Relaxed structures: W(110) on CaTiO3(100) (orthorhombic perovskite structure)

The metal film is strained to fit the substrate, and the learned potential PET-MAD placed it. DFT then relaxed the substrate's upper half and the film's two nearest planes, with the rest of the film rigid.

The substrate's slab alone (8 Ca, 24 O and 8 Ti atoms), relaxed in r2SCAN+rVV10:
40
Lattice="0 5.3505 0 -7.6078 0 0 0 0 29.6261" pbc="T T F"
O -7.503 1.726 5.5
O -3.908 1.726 5.5
O -5.705 4.987 6.15
Ca -1.901 2.681 6.242
O -1.902 0.121 6.401
Ti -7.523 0.257 6.456
Ti -3.887 0.257 6.456
Ca -5.705 2.774 6.593
O -3.572 3.74 7.515
O -0.231 3.74 7.515
O -7.314 1.06 8.074
O -4.096 1.06 8.074
Ca -1.902 5.338 8.905
Ti -3.799 2.808 9.105
Ti -0.005 2.808 9.105
O -5.706 3.09 9.055
O -1.902 2.283 9.19
Ca -5.706 0.095 9.478
O -3.496 4.233 10.292
O -0.308 4.233 10.292
O -7.3 1.567 10.773
O -4.112 1.567 10.773
Ca -1.902 2.765 11.549
O -5.706 4.949 11.839
Ti -7.601 0.129 11.94
Ti -3.81 0.129 11.941
O -1.902 0.414 11.99
Ca -5.706 2.659 12.143
O -3.5 3.726 12.961
O -0.305 3.726 12.961
O -7.364 1.044 13.541
O -4.048 1.044 13.541
Ca -1.902 0.078 14.456
O -5.706 2.844 14.6
Ti -3.714 2.913 14.571
Ti -0.09 2.913 14.571
Ca -5.706 5.28 14.804
O -1.902 2.288 14.881
O -3.685 4.371 15.546
O -0.12 4.371 15.546

The strained film alone (24 W atoms), relaxed in r2SCAN+rVV10:
24
Lattice="0 5.3505 0 -7.6078 0 0 0 0 29.6261" pbc="T T F"
W -6.352 0.793 17.825
W -3.816 1.685 17.825
W -1.28 2.577 17.825
W -6.352 3.469 17.825
W -3.816 4.36 17.825
W -1.28 5.252 17.825
W -2.555 0.799 20.026
W -0.019 1.69 20.026
W -5.091 2.582 20.026
W -2.555 3.474 20.026
W -0.019 4.365 20.026
W -5.091 5.257 20.026
W -6.361 0.798 22.29
W -3.825 1.69 22.29
W -1.289 2.582 22.29
W -6.361 3.474 22.29
W -3.825 4.365 22.29
W -1.289 5.257 22.29
W -2.557 0.798 24.525
W -0.021 1.69 24.525
W -5.093 2.582 24.525
W -2.557 3.474 24.525
W -0.021 4.365 24.525
W -5.093 5.257 24.525
